Relaxed structures from a DFT study of the reaction Ni(iPr-amd)2* → Ni(CH3CH(CH2)NC(CH3)NCH(CH3)CH3)(iPr-amd)* + H* on Al/Ni-terminated NiAl(110) precovered with 2.4 CH3 per nm²

They can include metastable forms and reference structures, such as a clean host or a free molecule. Learned potentials proposed many of the starting structures, and made any amorphous part.

A slab (Al56C4H12Ni56), relaxed in rev-vdW-DF2 with the first 56 atoms held:
128
Lattice="14.112 0 0 -4.704 11.6418 0 0 0 25" pbc="T T F"
Ni 0 0 6
Ni 7.056 0 6
Al 4.704 0.832 6
Al 11.76 0.832 6
Ni 2.352 1.663 6
Ni 9.408 1.663 6
Al 0 2.495 6
Al 7.056 2.495 6
Ni 4.704 3.326 6
Ni 11.76 3.326 6
Al 2.352 4.158 6
Al 9.408 4.158 6
Ni 0 4.989 6
Ni 7.056 4.989 6
Al -2.352 5.821 6
Al 4.704 5.821 6
Ni 2.352 6.652 6
Ni 9.408 6.652 6
Al 0 7.484 6
Al 7.056 7.484 6
Ni -2.352 8.316 6
Ni 4.704 8.316 6
Al 2.352 9.147 6
Al 9.408 9.147 6
Ni 0 9.979 6
Ni 7.056 9.979 6
Al -2.352 10.81 6
Al 4.704 10.81 6
Ni 3.528 0 8.037
Ni 10.584 0 8.037
Al 1.176 0.832 8.037
Al 8.232 0.832 8.037
Ni 5.88 1.663 8.037
Ni 12.936 1.663 8.037
Al 3.528 2.495 8.037
Al 10.584 2.495 8.037
Ni 1.176 3.326 8.037
Ni 8.232 3.326 8.037
Al -1.176 4.158 8.037
Al 5.88 4.158 8.037
Ni 3.528 4.989 8.037
Ni 10.584 4.989 8.037
Al 1.176 5.821 8.037
Al 8.232 5.821 8.037
Ni -1.176 6.652 8.037
Ni 5.88 6.652 8.037
Al 3.528 7.484 8.037
Al 10.584 7.484 8.037
Ni 1.176 8.316 8.037
Ni 8.232 8.316 8.037
Al -1.176 9.147 8.037
Al 5.88 9.147 8.037
Ni -3.528 9.979 8.037
Ni 3.528 9.979 8.037
Al 1.176 10.81 8.037
Al 8.232 10.81 8.037
Ni 7.065 0.008 10.028
Ni 14.088 0.001 10.014
Al 4.707 0.849 10.034
Al 11.741 0.822 10.041
Ni 9.407 1.674 10.036
Al 4.716 5.839 10.04
Al 11.723 5.818 10.027
Ni 9.384 6.643 10.023
Ni 4.719 8.332 10.035
Al 9.39 9.134 10.041
Ni 7.057 9.979 10.035
Ni 2.334 1.712 10.053
Al -0.003 2.505 10.078
Al 7.056 2.494 10.061
Ni 11.772 3.322 10.072
Ni 4.689 3.362 10.063
Al 2.343 4.172 10.146
Al 9.401 4.155 10.056
Ni -0.023 4.995 10.103
Ni 7.047 5.002 10.053
Ni 2.373 6.662 10.076
Al 0.007 7.494 10.079
Al 7.045 7.481 10.091
Ni -2.341 8.344 10.107
Al 2.339 9.169 10.072
Ni -0.029 9.959 10.146
Al -2.354 10.826 10.085
Al 4.71 10.826 10.053
Ni 12.878 1.582 11.943
Ni -1.296 6.621 11.898
Ni -3.623 9.949 11.944
Ni 10.581 0.017 11.994
Ni 3.581 0.086 11.953
Ni 5.873 1.645 11.985
Ni 8.259 3.322 11.989
Ni 3.656 5.049 12.048
Ni 10.57 4.974 11.985
Ni 1.221 8.329 12.033
Ni 8.223 8.322 11.997
Ni 3.573 10.02 11.98
Al 1.184 0.771 12.106
Ni 1.098 3.285 12.116
Al 5.954 4.081 12.124
Al 1.198 5.831 12.111
Ni 5.89 6.615 12.055
Al 3.575 7.569 12.082
Al 8.23 0.844 12.196
Al 3.526 2.526 12.177
Al 10.567 2.489 12.188
Al -1.22 4.16 12.232
Al 8.245 5.817 12.198
Al 10.525 7.457 12.164
Al 5.904 9.184 12.163
Al 1.216 10.828 12.167
Al 8.211 10.798 12.213
Al -1.232 9.207 12.383
C 4.3 6.365 13.729
C 0.893 6.895 13.862
C -0.129 3.547 13.952
H 1.079 7.993 13.991
H 0.95 3.286 14.108
H 3.891 5.391 14.086
H 5.346 6.421 14.1
H -0.116 6.726 14.266
H 3.753 7.143 14.3
H -0.702 2.72 14.394
C -1.417 9.265 14.403
H -0.292 4.46 14.549
H 1.622 6.41 14.533
H -2.225 9.965 14.664
H -1.669 8.281 14.826
H -0.488 9.627 14.872
